Relaxed point defects in AlGa2AsTe3 (P1)

Each is one defect in a periodic cell, named by the atoms that it adds and removes. Nearby atoms may have rearranged, and its site needn't be the most stable one. Unless it was free, the lattice is the bulk crystal's, which may come from another functional.

One Al vacancy (Al8As9Ga18Te27), relaxed in r2SCAN:
62
Lattice="-0.0315 0.0356 -11.7893 5.8063 11.7322 -0.0202 8.8198 -8.8245 -17.6325" pbc="T T T"
Te 13.058 1.531 -27.973
Ga 8.724 -5.956 -26.8
Te 10.24 -4.347 -25.209
Te 12.96 4.341 -25.176
Al 5.922 -5.718 -23.483
Ga 8.597 -3.034 -23.522
Al 11.769 0.179 -23.496
Ga 14.459 2.854 -23.514
Te 10.141 -1.37 -22.055
As 7.412 -4.501 -21.981
As 13.331 1.343 -21.981
Te 10.237 4.457 -21.924
Ga 5.914 -2.994 -20.8
Ga 11.983 2.823 -20.579
Te 10.104 -4.351 -19.325
Te 7.329 -1.284 -19.298
Te 10.052 7.294 -19.304
Te 10.176 1.426 -19.217
Te 7.671 -7.068 -18.909
Al 8.788 -2.759 -17.63
Ga 5.629 -0.062 -17.644
Al 8.808 3.089 -17.644
Ga 11.508 5.854 -17.57
Ga 11.552 -0.137 -17.485
As 4.467 -1.576 -16.159
Te 7.189 1.563 -16.156
Te 7.119 -4.17 -16.071
As 10.294 -1.652 -16.081
As 10.305 4.298 -16.135
Te 7.166 7.452 -16.14
Ga 2.957 -0.187 -14.862
Ga 8.868 -0.109 -14.878
Ga 8.838 5.769 -14.877
Te 4.354 1.595 -13.394
Te 10.308 1.599 -13.379
Te 4.432 -4.296 -13.322
Te 7.171 -1.494 -13.345
Te 7.192 4.329 -13.33
Te 7.074 10.294 -13.343
Ga 2.544 2.833 -11.855
Ga 8.458 8.722 -11.792
Al 5.875 0.172 -11.72
Ga 8.654 2.815 -11.655
Al 5.829 5.989 -11.748
As 0.702 1.326 -11.008
Te 4.256 -1.389 -10.275
Te 4.155 4.429 -10.305
As 7.394 1.335 -10.194
As 7.331 7.203 -10.242
Ga 5.799 8.704 -9.075
Ga 5.895 2.838 -9.025
Te 1.46 -1.345 -7.538
Te 4.2 1.43 -7.516
Te 7.326 4.52 -7.505
Te 4.195 7.282 -7.47
Al 2.979 -2.786 -5.872
Al 2.933 3.086 -5.86
Ga 5.654 5.773 -5.831
Te 1.37 1.535 -4.355
As 4.452 4.275 -4.35
Ga 3.031 5.834 -3.154
Te 4.416 7.482 -1.592
